Relaxed structures: ZnIn4P4S

In ZnIn4P4S, every P atom was replaced by N, As or Sb. Each began in the structure of ZnIn4P4S, and the atoms and the lattice relaxed within its symmetry.

ZnIn4P4S (R3m), relaxed in r2SCAN+rVV10:
{"group": "R3m", "cell": {"a": 4.113, "c": 50.02}, "sites": [["In", "3a", 0, 0, 0.1998], ["In", "3a", 0, 0, 0.3963], ["In", "3a", 0, 0, 0.6013], ["In", "3a", 0, 0, 0.798], ["P", "3a", 0, 0, 0.0459], ["P", "3a", 0, 0, 0.2511], ["P", "3a", 0, 0, 0.4476], ["P", "3a", 0, 0, 0.8493], ["S", "3a", 0, 0, 0.6514], ["Zn", "3a", 0, 0, 0.9998]]}

ZnIn4N4S (R3m), relaxed in PBEsol:
{"group": "R3m", "cell": {"a": 3.565, "c": 44.025}, "sites": [["In", "3a", 0, 0, 0.196], ["In", "3a", 0, 0, 0.3998], ["In", "3a", 0, 0, 0.5942], ["In", "3a", 0, 0, 0.7979], ["N", "3a", 0, 0, 0.0515], ["N", "3a", 0, 0, 0.2457], ["N", "3a", 0, 0, 0.4494], ["N", "3a", 0, 0, 0.8475], ["S", "3a", 0, 0, 0.6509], ["Zn", "3a", 0, 0, 0.0074]]}

ZnIn4N4S (R3m), relaxed in r2SCAN+rVV10:
{"group": "R3m", "cell": {"a": 3.566, "c": 43.998}, "sites": [["In", "3a", 0, 0, 0.196], ["In", "3a", 0, 0, 0.3998], ["In", "3a", 0, 0, 0.5941], ["In", "3a", 0, 0, 0.7979], ["N", "3a", 0, 0, 0.0517], ["N", "3a", 0, 0, 0.2456], ["N", "3a", 0, 0, 0.4495], ["N", "3a", 0, 0, 0.8476], ["S", "3a", 0, 0, 0.6508], ["Zn", "3a", 0, 0, 0.0075]]}

ZnIn4Sb4S (R3m), unstable to distortion according to a learned potential, relaxed in r2SCAN+rVV10:
{"group": "R3m", "cell": {"a": 4.513, "c": 54.262}, "sites": [["In", "3a", 0, 0, 0.2018], ["In", "3a", 0, 0, 0.3949], ["In", "3a", 0, 0, 0.6054], ["In", "3a", 0, 0, 0.7982], ["S", "3a", 0, 0, 0.3488], ["Sb", "3a", 0, 0, 0.1498], ["Sb", "3a", 0, 0, 0.5534], ["Sb", "3a", 0, 0, 0.7463], ["Sb", "3a", 0, 0, 0.9567], ["Zn", "3a", 0, 0, 0.0041]]}

ZnIn4As4S (R3m), held on the lattice of ZnIn4P4S, relaxed in r2SCAN+rVV10:
{"group": "R3m", "cell": {"a": 4.113, "c": 50.02}, "sites": [["As", "3a", 0, 0, 0.1505], ["As", "3a", 0, 0, 0.553], ["As", "3a", 0, 0, 0.7479], ["As", "3a", 0, 0, 0.9554], ["In", "3a", 0, 0, 0.2019], ["In", "3a", 0, 0, 0.397], ["In", "3a", 0, 0, 0.6043], ["In", "3a", 0, 0, 0.7993], ["S", "3a", 0, 0, 0.3479], ["Zn", "3a", 0, 0, 0.0023]]}
